Relaxed structures from a DFT study of Si2Cl6 adsorbed on Si-terminated Mo5Si3(110)

They can include metastable forms and reference structures, such as a clean host or a free molecule. Learned potentials proposed many of the starting structures, and made any amorphous part.

A slab (Cl6Mo30Si26), relaxed in rev-vdW-DF2 with the first 21 atoms held:
62
Lattice="10.0396 0 0 -0.743 10.012 0 0 0 25" pbc="T T F"
Si 9.141 0.834 6
Si 7.344 2.503 6
Si 5.547 4.172 6
Si 3.75 5.84 6
Si 1.953 7.509 6
Si 0.156 9.178 6
Mo 6.842 0.161 7.01
Mo 1.4 1.508 7.01
Mo 3.248 3.498 7.01
Mo 7.846 4.845 7.01
Mo -0.346 6.835 7.01
Mo 4.251 8.183 7.01
Si 4.121 0.834 7.129
Si 0.527 4.172 7.129
Si 6.973 7.509 7.129
Mo 8.93 2.409 8.058
Mo 5.758 2.597 8.058
Mo 5.335 5.746 8.058
Mo 2.164 5.935 8.058
Mo 1.741 9.083 8.058
Mo 8.61 9.272 8.058
Mo 5.001 0.016 9.434
Si 0.777 0.835 9.378
Si 7.467 0.831 9.377
Mo 3.24 1.652 9.434
Mo 1.408 3.353 9.433
Si 3.871 4.171 9.377
Si 7.222 4.174 9.376
Mo -0.353 4.99 9.433
Mo 7.854 6.692 9.431
Si 0.279 7.508 9.377
Si 3.627 7.511 9.378
Mo 6.091 8.327 9.432
Mo 8.948 2.426 10.722
Mo 5.738 2.576 10.718
Mo 5.352 5.764 10.723
Mo 2.147 5.916 10.724
Mo 1.759 9.102 10.726
Mo 8.594 9.255 10.725
Mo 6.839 0.158 11.736
Mo 1.4 1.509 11.739
Mo 3.242 3.495 11.735
Mo 7.849 4.849 11.733
Mo -0.348 6.834 11.733
Mo 4.253 8.184 11.738
Si 6.971 7.512 11.845
Si 4.12 0.835 11.855
Si 0.527 4.171 11.854
Si 7.343 2.505 12.736
Si 5.543 4.167 12.741
Si 9.138 0.833 12.758
Si 3.75 5.838 12.755
Si 1.952 7.507 12.756
Si 0.156 9.177 12.756
Cl 7.405 6.176 15.493
Cl 5.325 1.894 15.735
Cl 8.992 3.284 16.058
Cl 3.982 4.818 16.654
Si 7.574 4.583 16.773
Si 5.495 3.485 17.017
Cl 8.164 5.279 18.606
Cl 5.343 2.787 18.936

A slab (Cl6Mo30Si26), relaxed in rev-vdW-DF2 with the first 21 atoms held:
62
Lattice="10.0396 0 0 -0.743 10.012 0 0 0 25" pbc="T T F"
Si 9.141 0.834 6
Si 7.344 2.503 6
Si 5.547 4.172 6
Si 3.75 5.84 6
Si 1.953 7.509 6
Si 0.156 9.178 6
Mo 6.842 0.161 7.01
Mo 1.4 1.508 7.01
Mo 3.248 3.498 7.01
Mo 7.846 4.845 7.01
Mo -0.346 6.835 7.01
Mo 4.251 8.183 7.01
Si 4.121 0.834 7.129
Si 0.527 4.172 7.129
Si 6.973 7.509 7.129
Mo 8.93 2.409 8.058
Mo 5.758 2.597 8.058
Mo 5.335 5.746 8.058
Mo 2.164 5.935 8.058
Mo 1.741 9.083 8.058
Mo 8.61 9.272 8.058
Mo 5.002 0.016 9.43
Si 0.777 0.835 9.378
Si 7.468 0.832 9.376
Mo 3.24 1.653 9.431
Mo 1.408 3.354 9.434
Si 3.873 4.17 9.378
Si 7.221 4.173 9.376
Mo -0.353 4.989 9.433
Mo 7.854 6.691 9.431
Si 0.279 7.508 9.377
Si 3.628 7.51 9.377
Mo 6.092 8.327 9.43
Mo 8.948 2.428 10.722
Mo 5.743 2.579 10.724
Mo 5.352 5.763 10.726
Mo 2.147 5.914 10.724
Mo 1.758 9.1 10.725
Mo 8.595 9.254 10.726
Mo 6.841 0.159 11.73
Mo 1.4 1.509 11.738
Mo 3.246 3.498 11.737
Mo 7.848 4.845 11.733
Mo -0.348 6.833 11.734
Mo 4.253 8.184 11.732
Si 4.117 0.838 11.841
Si 6.971 7.511 11.843
Si 0.527 4.172 11.854
Si 9.14 0.836 12.752
Si 7.346 2.503 12.756
Si 5.546 4.168 12.755
Si 3.751 5.843 12.757
Si 1.952 7.507 12.754
Si 0.158 9.177 12.76
Cl 7.047 6.532 15.393
Cl 4.239 9.983 15.384
Cl 8.061 9.554 16.405
Cl 3.364 7.066 16.764
Si 6.84 7.966 16.845
Si 4.608 8.687 16.93
Cl 7.366 7.173 18.658
Cl 4.269 9.641 18.71

A slab (Cl6Mo30Si26), relaxed in rev-vdW-DF2 with the first 21 atoms held:
62
Lattice="10.0396 0 0 -0.743 10.012 0 0 0 25" pbc="T T F"
Si 9.141 0.834 6
Si 7.344 2.503 6
Si 5.547 4.172 6
Si 3.75 5.84 6
Si 1.953 7.509 6
Si 0.156 9.178 6
Mo 6.842 0.161 7.01
Mo 1.4 1.508 7.01
Mo 3.248 3.498 7.01
Mo 7.846 4.845 7.01
Mo -0.346 6.835 7.01
Mo 4.251 8.183 7.01
Si 4.121 0.834 7.129
Si 0.527 4.172 7.129
Si 6.973 7.509 7.129
Mo 8.93 2.409 8.058
Mo 5.758 2.597 8.058
Mo 5.335 5.746 8.058
Mo 2.164 5.935 8.058
Mo 1.741 9.083 8.058
Mo 8.61 9.272 8.058
Mo 5.003 0.016 9.431
Si 0.776 0.835 9.376
Si 7.466 0.833 9.378
Mo 3.24 1.652 9.429
Mo 1.408 3.354 9.428
Si 3.873 4.171 9.376
Si 7.222 4.173 9.378
Mo -0.354 4.991 9.43
Mo 7.853 6.691 9.434
Si 0.279 7.507 9.378
Si 3.627 7.511 9.378
Mo 6.092 8.327 9.434
Mo 8.945 2.426 10.726
Mo 5.743 2.579 10.726
Mo 5.353 5.766 10.723
Mo 2.148 5.918 10.726
Mo 1.757 9.101 10.726
Mo 8.591 9.252 10.723
Mo 6.84 0.158 11.737
Mo 1.404 1.512 11.73
Mo 3.244 3.494 11.729
Mo 7.847 4.847 11.737
Mo -0.349 6.833 11.737
Mo 4.253 8.184 11.737
Si 4.123 0.834 11.841
Si 0.526 4.173 11.838
Si 6.972 7.509 11.855
Si 9.143 0.834 12.752
Si 7.344 2.502 12.762
Si 5.545 4.171 12.752
Si 3.75 5.838 12.755
Si 1.952 7.509 12.76
Si 0.154 9.18 12.754
Cl 3.687 0.569 15.426
Cl 0.511 3.784 15.409
Cl 4.338 3.674 16.489
Cl 9.941 0.742 16.663
Si 3.276 1.963 16.872
Si 0.982 2.466 16.908
Cl 3.821 1.209 18.696
Cl 0.519 3.32 18.711

A slab (Cl6Mo30Si26), relaxed in rev-vdW-DF2 with the first 21 atoms held:
62
Lattice="10.0396 0 0 -0.743 10.012 0 0 0 25" pbc="T T F"
Si 9.141 0.834 6
Si 7.344 2.503 6
Si 5.547 4.172 6
Si 3.75 5.84 6
Si 1.953 7.509 6
Si 0.156 9.178 6
Mo 6.842 0.161 7.01
Mo 1.4 1.508 7.01
Mo 3.248 3.498 7.01
Mo 7.846 4.845 7.01
Mo -0.346 6.835 7.01
Mo 4.251 8.183 7.01
Si 4.121 0.834 7.129
Si 0.527 4.172 7.129
Si 6.973 7.509 7.129
Mo 8.93 2.409 8.058
Mo 5.758 2.597 8.058
Mo 5.335 5.746 8.058
Mo 2.164 5.935 8.058
Mo 1.741 9.083 8.058
Mo 8.61 9.272 8.058
Mo 5.002 0.017 9.429
Si 0.777 0.835 9.378
Si 7.467 0.833 9.376
Mo 3.24 1.653 9.431
Mo 1.408 3.354 9.434
Si 3.873 4.17 9.378
Si 7.221 4.174 9.378
Mo -0.353 4.99 9.434
Mo 7.854 6.691 9.431
Si 0.278 7.508 9.378
Si 3.627 7.51 9.376
Mo 6.092 8.327 9.429
Mo 8.949 2.429 10.722
Mo 5.743 2.581 10.726
Mo 5.353 5.763 10.726
Mo 2.146 5.916 10.723
Mo 1.758 9.1 10.725
Mo 8.594 9.255 10.726
Mo 6.84 0.157 11.731
Mo 1.402 1.511 11.738
Mo 3.247 3.497 11.738
Mo 7.849 4.848 11.736
Mo -0.347 6.835 11.737
Mo 4.256 8.187 11.73
Si 4.12 0.836 11.84
Si 6.972 7.509 11.844
Si 0.527 4.173 11.855
Si 7.346 2.503 12.75
Si 9.139 0.837 12.753
Si 5.548 4.172 12.762
Si 3.749 5.842 12.751
Si 1.956 7.51 12.756
Si 0.158 9.18 12.758
Cl 4.778 0.851 15.428
Cl 7.557 8 15.417
Cl 4.508 7.055 16.411
Cl 7.766 1.718 16.66
Si 6.109 8.258 16.845
Si 6.147 0.487 16.91
Cl 5.276 0.858 18.726
Cl 6.88 7.75 18.673

A slab (Cl6Mo30Si26), relaxed in rev-vdW-DF2 with the first 21 atoms held:
62
Lattice="10.0396 0 0 -0.743 10.012 0 0 0 25" pbc="T T F"
Si 9.141 0.834 6
Si 7.344 2.503 6
Si 5.547 4.172 6
Si 3.75 5.84 6
Si 1.953 7.509 6
Si 0.156 9.178 6
Mo 6.842 0.161 7.01
Mo 1.4 1.508 7.01
Mo 3.248 3.498 7.01
Mo 7.846 4.845 7.01
Mo -0.346 6.835 7.01
Mo 4.251 8.183 7.01
Si 4.121 0.834 7.129
Si 0.527 4.172 7.129
Si 6.973 7.509 7.129
Mo 8.93 2.409 8.058
Mo 5.758 2.597 8.058
Mo 5.335 5.746 8.058
Mo 2.164 5.935 8.058
Mo 1.741 9.083 8.058
Mo 8.61 9.272 8.058
Mo 5.002 0.017 9.429
Si 0.776 0.835 9.377
Si 7.466 0.833 9.377
Mo 3.24 1.653 9.43
Mo 1.407 3.354 9.433
Si 3.873 4.17 9.377
Si 7.221 4.174 9.378
Mo -0.354 4.99 9.434
Mo 7.854 6.69 9.431
Si 0.277 7.508 9.378
Si 3.626 7.511 9.376
Mo 6.091 8.327 9.43
Mo 8.947 2.43 10.723
Mo 5.742 2.581 10.725
Mo 5.351 5.764 10.725
Mo 2.146 5.916 10.722
Mo 1.756 9.102 10.726
Mo 8.593 9.255 10.726
Mo 6.839 0.158 11.732
Mo 1.403 1.511 11.734
Mo 3.246 3.497 11.734
Mo 7.848 4.846 11.738
Mo -0.347 6.834 11.738
Mo 4.254 8.185 11.73
Si 4.123 0.833 11.841
Si 6.976 7.505 11.84
Si 0.527 4.172 11.855
Si 9.142 0.837 12.752
Si 7.343 2.5 12.756
Si 5.547 4.173 12.758
Si 3.748 5.841 12.756
Si 1.954 7.508 12.752
Si 0.154 9.179 12.762
Cl 4.062 1.533 15.378
Cl 6.487 8.38 15.425
Cl 2.652 8.454 16.467
Cl 7.806 1.41 16.693
Si 4.445 0.16 16.852
Si 5.997 9.687 16.926
Cl 3.863 0.933 18.657
Cl 6.448 8.836 18.733
